Relaxed structures: BeCu2I4

One point defect at a time was put into BeCu2I4: Be vacancy; Be interstitial; I interstitial. The perfect cell has 35 atoms. Its lattice was held, and the atoms relaxed.

BeCu2I4 (I-42m), relaxed in PBEsol:
{"group": "I-42m", "cell": {"a": 5.953, "c": 11.158}, "sites": [["Be", "2a", 0, 0, 0], ["Cu", "4d", 0, 0.5, 0.25], ["I", "8i", 0.24, 0.24, 0.1177]]}

A neutral Be vacancy in BeCu2I4 (I-42m), 35-atom cell, spin-polarized, relaxed in r2SCAN:
{"group": "I-4", "cell": {"a": 13.544, "c": 11.326}, "sites": [["Be", "8g", 0.1012, 0.6974, 0.4984], ["Cu", "2c", 0, 0.5, 0.25], ["Cu", "2d", 0, 0.5, 0.75], ["Cu", "8g", 0.0915, 0.202, 0.7479], ["Cu", "8g", 0.1061, 0.1935, 0.2538], ["I", "8g", 0.0434, 0.3509, 0.6136], ["I", "8g", 0.0479, 0.8569, 0.8766], ["I", "8g", 0.0538, 0.8399, 0.3815], ["I", "8g", 0.058, 0.3501, 0.1231], ["I", "8g", 0.2425, 0.2565, 0.8825]]}

A neutral Be vacancy in BeCu2I4 (I-42m), 35-atom cell, spin-polarized, relaxed in PBEsol:
{"group": "I-4", "cell": {"a": 13.311, "c": 11.158}, "sites": [["Be", "8g", 0.1009, 0.1976, 0.7491], ["Cu", "2a", 0, 0, 0], ["Cu", "2b", 0, 0, 0.5], ["Cu", "8g", 0.0925, 0.7015, 0.9985], ["Cu", "8g", 0.1052, 0.6945, 0.5029], ["I", "8g", 0.0458, 0.851, 0.8636], ["I", "8g", 0.0477, 0.358, 0.1293], ["I", "8g", 0.053, 0.3419, 0.6321], ["I", "8g", 0.0557, 0.8495, 0.3716], ["I", "8g", 0.2436, 0.7546, 0.1328]]}

A neutral Be interstitial in BeCu2I4 (I-42m), 35-atom cell, relaxed in r2SCAN:
36
Lattice="3.0285 9.0856 -5.6629 9.0856 -3.0285 -5.6629 -9.0856 3.0285 -5.6629" pbc="T T T"
Cu 3.041 5.983 -14.316
Cu -0.658 8.339 -13.68
I 4.537 4.54 -12.745
I 7.455 7.427 -12.689
I 1.601 7.452 -12.725
Be -0.628 6.753 -12.105
Cu -2.305 8.236 -11.994
Be 5.985 5.969 -11.447
I 7.467 4.368 -10.28
I -4.59 10.609 -10.092
I -1.427 1.329 -10.045
I 4.602 1.357 -10.043
I 1.493 4.419 -10.019
I 4.637 7.366 -10.019
I -1.365 7.343 -9.764
Cu 2.889 5.994 -8.662
Cu 3.04 -0.071 -8.589
Cu 0.061 2.884 -8.606
Cu -3.115 5.894 -8.421
Cu 0.061 9.106 -8.425
Be 6.825 3.749 -7.976
I 7.584 1.554 -7.2
I 4.427 4.332 -7.169
I -4.504 1.635 -7.128
I -1.599 4.286 -7.078
I -7.665 4.46 -7.095
I 1.649 7.592 -7.054
I 1.593 1.438 -7.018
Be 3.006 2.847 -5.703
Be 3.032 9.083 -5.708
Be -3.066 2.999 -5.645
I 1.612 4.379 -4.453
I -1.623 1.492 -4.395
I 4.499 1.497 -4.398
Cu 0.005 2.944 -2.989
Cu 2.93 0.012 -2.948

A neutral Be interstitial in BeCu2I4 (I-42m), 35-atom cell, relaxed in PBEsol:
36
Lattice="2.9765 8.9294 -5.5788 8.9294 -2.9765 -5.5788 -8.9294 2.9765 -5.5788" pbc="T T T"
Cu 2.997 5.879 -14.104
Cu -0.62 8.191 -13.502
I 4.431 4.436 -12.535
I 1.605 7.341 -12.523
I 7.348 7.326 -12.485
Be -0.609 6.617 -11.911
Cu -2.277 8.115 -11.816
Be 5.887 5.863 -11.273
I 7.362 4.272 -10.149
I -4.477 10.402 -9.956
I -1.435 1.294 -9.883
I 4.522 1.37 -9.88
I 1.438 4.356 -9.908
I 4.534 7.267 -9.884
I -1.352 7.23 -9.61
Cu 2.989 -0.068 -8.455
Cu 0.045 2.833 -8.478
Cu 2.843 5.887 -8.54
Cu -3.066 5.792 -8.297
Cu 0.065 8.951 -8.295
Be 6.694 3.664 -7.871
I 7.434 1.493 -7.072
I 4.338 4.267 -7.084
I -4.426 1.607 -7.029
I -1.546 4.232 -6.962
I -7.512 4.413 -6.966
I 1.534 1.396 -6.915
I 1.608 7.438 -6.934
Be 2.95 2.803 -5.628
Be -3.009 2.949 -5.555
Be 2.99 8.919 -5.619
I 1.563 4.327 -4.396
I -1.569 1.443 -4.341
I 4.44 1.454 -4.349
Cu 2.878 0.021 -2.903
Cu 0.001 2.901 -2.937

A neutral I interstitial in BeCu2I4 (I-42m), 35-atom cell, spin-polarized, relaxed in r2SCAN:
36
Lattice="3.0285 9.0856 -5.6629 9.0856 -3.0285 -5.6629 -9.0856 3.0285 -5.6629" pbc="T T T"
Cu 2.309 6.301 -14.782
Cu 0.187 9.188 -13.998
I 7.418 7.404 -12.781
I 1.518 7.455 -12.597
I 4.799 4.465 -12.06
Be -0.013 6.034 -11.295
Be 6.141 6.133 -11.156
I -1.342 1.467 -9.983
I -1.498 7.406 -9.96
I 4.623 7.584 -9.957
I -4.706 10.763 -10.026
I 4.665 1.341 -9.888
I 1.429 4.638 -9.934
I 7.641 4.851 -9.826
I -5.626 7.005 -9.4
Cu 6.268 3 -8.621
Cu -0.042 9.031 -8.574
Cu -3.388 5.994 -8.524
Cu 3.056 6.091 -8.526
Cu 2.925 0.021 -8.446
Cu 0.05 3.048 -8.44
I -1.84 4.343 -7.181
I 4.573 4.395 -7.226
I -7.615 4.577 -7.158
I 1.65 7.745 -7.084
I 7.664 1.576 -6.955
I -4.546 1.514 -6.934
I 1.64 1.664 -6.89
Be 3.502 2.765 -5.807
Be -3.117 2.94 -5.648
I 0.524 4.938 -4.667
I 4.8 1.016 -4.597
I -1.628 1.519 -4.382
Cu -0.099 3.099 -2.977
Cu 3.131 0.018 -2.854
Be 0.057 0.115 -0.114

A neutral I interstitial in BeCu2I4 (I-42m), 35-atom cell, spin-polarized, relaxed in PBEsol (doubtful):
36
Lattice="2.9765 8.9294 -5.5788 8.9294 -2.9765 -5.5788 -8.9294 2.9765 -5.5788" pbc="T T T"
Cu 2.257 6.219 -14.572
Cu 0.201 9.017 -13.787
I 7.328 7.32 -12.572
I 1.525 7.33 -12.394
I -1.495 10.399 -12.41
I 4.724 4.38 -11.885
Be -0.01 5.925 -11.132
Be 6.048 6.046 -10.983
I -4.61 10.556 -9.887
I 4.557 1.347 -9.756
I -1.338 1.46 -9.842
I 1.431 4.527 -9.806
I -1.497 7.296 -9.828
I 4.519 7.473 -9.817
I 7.533 4.741 -9.692
I -5.556 6.877 -9.228
Cu 6.14 2.955 -8.489
Cu -3.304 5.881 -8.447
Cu 2.999 5.978 -8.397
Cu -0.048 8.874 -8.444
Cu 2.87 0.021 -8.323
Cu 0.039 3.003 -8.31
I -1.782 4.317 -7.057
I 4.511 4.352 -7.086
I -7.464 4.519 -7.046
I 1.596 7.586 -6.964
I 7.509 1.528 -6.855
I 1.581 1.615 -6.78
Be 3.423 2.719 -5.713
Be -3.059 2.899 -5.567
I 0.504 4.828 -4.628
I 4.735 0.989 -4.51
I -1.586 1.469 -4.33
Cu -0.1 3.026 -2.926
Cu 3.072 0.013 -2.802
Be 0.058 0.114 -0.116
